Relaxed structures: Fm-3m Rh(111) on C2/m TaSb2(10-1)

11 cells of Rh(111) on 2 of TaSb2(10-1), with [2-31] along [010]; the film is strained by +4.5% and −4.0% in the plane and +0.0% along its normal. The learned potential PET-MAD placed the film on the substrate, for up to three pairs of terminations. DFT then relaxed up to 6 Å on each side of the interface, with the rest of the substrate held and the rest of the film rigid, and the same atoms of each slab alone.

The interface (Rh66Sb24Ta12), relaxed in r2SCAN+rVV10:
102
Lattice="7.3437 0 0 0 9.3698 0 0 0 38.4" pbc="T T F"
Sb 1.836 2.496 7.425
Sb 5.508 2.496 7.425
Sb 1.838 6.29 7.922
Sb 5.51 6.29 7.922
Ta 3.67 4.343 8.852
Ta 7.342 4.343 8.852
Ta 0 1.392 9.405
Ta 3.672 1.392 9.405
Sb 1.84 8.525 9.702
Sb 5.512 8.525 9.702
Sb 1.835 3.136 10.723
Sb 5.507 3.136 10.723
Sb 3.671 5.812 11.291
Sb 7.343 5.812 11.291
Sb 0.001 0.313 12.023
Sb 3.673 0.313 12.023
Ta 1.836 7.598 12.612
Ta 5.508 7.598 12.612
Ta 1.838 4.613 13.257
Ta 5.507 4.617 13.252
Sb 3.678 2.514 13.754
Sb 7.343 2.515 13.756
Sb 0 6.426 14.59
Sb 3.672 6.437 14.586
Sb 1.831 9.028 15.188
Sb 5.528 9.008 15.197
Sb 1.852 3.662 16.038
Sb 5.52 3.674 16.026
Ta 0.004 1.543 16.363
Ta 3.697 1.519 16.352
Ta 0.012 7.911 17.304
Ta 3.67 7.92 17.267
Sb 1.793 5.843 17.898
Sb 5.429 5.848 17.951
Sb 1.888 0.618 18.186
Sb 5.535 0.604 18.215
Rh 7.239 6.286 19.839
Rh 1.835 8.016 19.953
Rh 4.475 7.194 20.052
Rh 3.816 0.369 20.177
Rh 3.178 2.917 20.166
Rh 0.504 3.775 20.243
Rh 5.158 4.624 20.23
Rh 6.595 8.8 20.195
Rh 5.861 2.131 20.256
Rh 2.574 5.435 20.252
Rh 1.108 1.305 20.403
Rh 2.053 3.987 22.348
Rh 1.337 6.578 22.288
Rh 6.055 7.399 22.325
Rh 3.359 8.251 22.296
Rh 5.368 0.586 22.36
Rh 2.743 1.44 22.39
Rh 7.32 2.347 22.441
Rh 4.689 3.164 22.367
Rh 6.699 4.879 22.353
Rh 4.059 5.727 22.376
Rh 0.706 9.107 22.374
Rh 6.902 0.847 24.534
Rh 1.572 2.545 24.542
Rh 3.56 4.263 24.53
Rh 0.908 5.101 24.508
Rh 5.597 5.957 24.532
Rh 2.9 6.812 24.507
Rh 0.245 7.656 24.523
Rh 4.905 8.501 24.514
Rh 2.246 9.354 24.522
Rh 4.239 1.692 24.552
Rh 6.213 3.417 24.557
Rh 3.789 0.238 26.712
Rh 1.119 1.09 26.712
Rh 5.792 1.942 26.712
Rh 3.122 2.793 26.712
Rh 0.451 3.645 26.712
Rh 5.124 4.497 26.712
Rh 2.454 5.349 26.712
Rh 7.127 6.201 26.712
Rh 4.457 7.053 26.712
Rh 1.786 7.904 26.712
Rh 6.46 8.756 26.712
Rh 5.333 0.47 28.869
Rh 2.663 1.322 28.869
Rh 7.336 2.174 28.869
Rh 4.666 3.026 28.869
Rh 1.995 3.878 28.869
Rh 6.669 4.729 28.869
Rh 3.998 5.581 28.869
Rh 1.328 6.433 28.869
Rh 6.001 7.285 28.869
Rh 3.331 8.136 28.869
Rh 0.66 8.988 28.869
Rh 6.882 0.706 31.002
Rh 4.212 1.558 31.002
Rh 1.542 2.41 31.002
Rh 6.215 3.262 31.002
Rh 3.544 4.113 31.002
Rh 0.874 4.965 31.002
Rh 5.547 5.817 31.002
Rh 2.877 6.669 31.002
Rh 0.206 7.521 31.002
Rh 4.88 8.372 31.002
Rh 2.209 9.224 31.002

The strained slab of Fm-3m Rh(111) alone (Rh66), relaxed in r2SCAN+rVV10:
66
Lattice="7.3437 0 0 0 9.3698 0 0 0 24" pbc="T T F"
Rh 3.833 0.391 6.616
Rh 1.165 1.242 6.616
Rh 5.836 2.095 6.616
Rh 3.167 2.947 6.616
Rh 0.496 3.798 6.615
Rh 5.17 4.65 6.616
Rh 2.498 5.502 6.616
Rh 7.172 6.353 6.616
Rh 4.502 7.205 6.616
Rh 1.831 8.057 6.616
Rh 6.505 8.909 6.616
Rh 5.373 0.61 8.744
Rh 2.703 1.462 8.745
Rh 0.033 2.314 8.744
Rh 4.706 3.166 8.744
Rh 2.035 4.018 8.744
Rh 6.709 4.869 8.744
Rh 4.038 5.721 8.744
Rh 1.368 6.573 8.744
Rh 6.041 7.425 8.744
Rh 3.37 8.277 8.744
Rh 0.7 9.128 8.744
Rh 2.245 0.003 10.912
Rh 6.918 0.855 10.912
Rh 4.248 1.707 10.912
Rh 1.577 2.559 10.912
Rh 6.251 3.41 10.912
Rh 3.58 4.262 10.912
Rh 0.91 5.114 10.912
Rh 5.583 5.966 10.912
Rh 2.913 6.818 10.912
Rh 0.242 7.669 10.912
Rh 4.915 8.521 10.912
Rh 3.796 0.245 13.099
Rh 1.125 1.097 13.099
Rh 5.798 1.949 13.099
Rh 3.128 2.8 13.099
Rh 0.458 3.652 13.099
Rh 5.131 4.504 13.099
Rh 2.461 5.356 13.099
Rh 7.134 6.208 13.099
Rh 4.463 7.06 13.099
Rh 1.793 7.911 13.099
Rh 6.466 8.763 13.099
Rh 5.34 0.477 15.256
Rh 2.67 1.329 15.256
Rh 7.343 2.181 15.256
Rh 4.672 3.033 15.256
Rh 2.002 3.885 15.256
Rh 6.675 4.736 15.256
Rh 4.005 5.588 15.256
Rh 1.334 6.44 15.256
Rh 6.008 7.292 15.256
Rh 3.337 8.144 15.256
Rh 0.667 8.995 15.256
Rh 6.889 0.713 17.389
Rh 4.218 1.565 17.389
Rh 1.548 2.417 17.389
Rh 6.221 3.269 17.389
Rh 3.551 4.12 17.389
Rh 0.88 4.972 17.389
Rh 5.554 5.824 17.389
Rh 2.883 6.676 17.389
Rh 0.213 7.528 17.389
Rh 4.886 8.38 17.389
Rh 2.216 9.231 17.389
